Relaxed structures: P63mc Ru7B3(10-10) on I41/amd YSi2(001)

3 cells of Ru7B3(10-10) on 7 of YSi2(001), with [1-213] along [2-10]; the film is strained by +4.7% and −0.6% in the plane and −1.6% along its normal. The learned potential PET-MAD placed the film on the substrate, for up to three pairs of terminations. DFT then relaxed up to 6 Å on each side of the interface, with the rest of the substrate held and the rest of the film rigid, and the same atoms of each slab alone.

The strained slab of P63mc Ru7B3(10-10) alone (36 B and 84 Ru atoms), relaxed in r2SCAN+rVV10:
120
Lattice="3.9527 7.9054 0 -11.8582 3.9527 0 0 0 25.6" pbc="T T F"
Ru -1.863 2.147 6.876
Ru -4.494 6.102 6.875
Ru -7.131 10.053 6.876
Ru -0.62 0.217 7.677
Ru -3.256 4.171 7.677
Ru -5.893 8.122 7.677
Ru -4.451 1.908 7.959
B 0.19 2.273 7.965
Ru -9.894 4.233 7.972
Ru -0.672 4.235 7.972
Ru -7.085 5.857 7.959
Ru 2.136 5.86 7.959
B -2.442 6.225 7.961
Ru -3.308 8.188 7.972
B -5.076 10.176 7.961
B -5.51 4.476 8.066
B -8.146 8.431 8.067
B 1.077 8.43 8.067
Ru -7.2 3.111 8.712
Ru -9.837 7.066 8.713
Ru -0.614 7.066 8.713
Ru -2.089 2.405 9.345
B -8.631 5.376 9.327
B 0.592 5.376 9.327
Ru -4.725 6.357 9.344
B -2.042 9.326 9.327
Ru -7.36 10.31 9.345
Ru 0.441 1.188 9.914
Ru -4.691 3.677 9.918
Ru -2.195 5.141 9.914
Ru -7.327 7.629 9.917
Ru 1.896 7.629 9.917
Ru -4.83 9.094 9.914
Ru -9.304 3.673 10.501
Ru -0.081 3.673 10.501
Ru -6.791 5.126 10.502
Ru 2.432 5.127 10.502
Ru -2.717 7.625 10.501
Ru -0.202 9.08 10.502
B -1.41 1.484 11.058
B -4.046 5.438 11.058
B -6.681 9.389 11.058
Ru -6.71 2.447 11.235
Ru -9.346 6.4 11.235
Ru -0.123 6.4 11.235
Ru -2.63 3.194 11.869
Ru -5.266 7.147 11.869
Ru -7.901 11.1 11.869
B -4.716 2.387 12.158
B -10.139 4.642 12.203
B -0.916 4.643 12.203
B -7.351 6.34 12.158
B 1.872 6.34 12.158
B -3.551 8.595 12.203
Ru -0.019 1.845 12.611
Ru -5.09 4.409 12.62
Ru -2.654 5.797 12.611
Ru -7.725 8.362 12.62
Ru 1.498 8.362 12.62
Ru -5.289 9.75 12.611
Ru -8.062 4.442 12.817
Ru 1.161 4.442 12.817
Ru -1.474 8.394 12.817
Ru -6.738 2.465 13.962
Ru -9.374 6.418 13.962
Ru -0.151 6.418 13.962
Ru -3.777 2.434 14.15
Ru -10.566 3.827 14.165
Ru -1.343 3.827 14.165
Ru -6.412 6.387 14.15
Ru 2.811 6.387 14.15
Ru -3.978 7.779 14.165
B 0.401 2.654 14.557
B -6 4.367 14.608
B -2.234 6.607 14.557
B -8.635 8.32 14.608
B 0.588 8.32 14.608
B -4.869 10.559 14.557
Ru -1.268 1.161 14.953
Ru -3.903 5.114 14.953
Ru -6.538 9.066 14.953
Ru -8.038 4.441 15.485
Ru 1.185 4.441 15.485
Ru -1.45 8.394 15.485
B -2.725 3.48 15.798
B -5.36 7.432 15.798
B -7.995 11.385 15.798
Ru -5.41 3.154 16.254
Ru -10.605 5.624 16.252
Ru -1.382 5.624 16.252
Ru -8.046 7.107 16.254
Ru 1.177 7.107 16.254
Ru -4.017 9.577 16.252
Ru -3.332 1.665 16.788
Ru -0.834 3.111 16.827
Ru -5.967 5.618 16.788
Ru -3.469 7.064 16.827
Ru -8.602 9.57 16.788
Ru -6.104 11.017 16.827
B -7.348 3.503 17.278
B -9.983 7.456 17.278
B -0.76 7.456 17.278
Ru -0.713 0.416 17.597
Ru -3.348 4.369 17.597
Ru -5.983 8.322 17.597
Ru -8.558 5.183 18.096
Ru 0.665 5.183 18.096
Ru -1.97 9.136 18.096
B -4.323 2.631 18.377
B -10.537 4.395 18.371
B -1.314 4.395 18.371
B -6.958 6.584 18.377
B 2.265 6.584 18.377
B -3.949 8.348 18.371
Ru 0.907 2.434 18.707
Ru -5.961 3.849 18.711
Ru -1.728 6.387 18.707
Ru -8.596 7.801 18.711
Ru 0.627 7.801 18.711
Ru -4.363 10.34 18.707
